Relaxed crystal structures

K2ZnNiF6 (P4/mmm), relaxed in r2SCAN+U:
{"group": "P4/mmm", "cell": {"a": 5.698, "c": 4.029}, "sites": [["K", "2e", 0, 0.5, 0.5], ["Zn", "1a", 0, 0, 0], ["Ni", "1c", 0.5, 0.5, 0], ["F", "1b", 0, 0, 0.5], ["F", "1d", 0.5, 0.5, 0.5], ["F", "4j", 0.2511, 0.2511, 0]]}
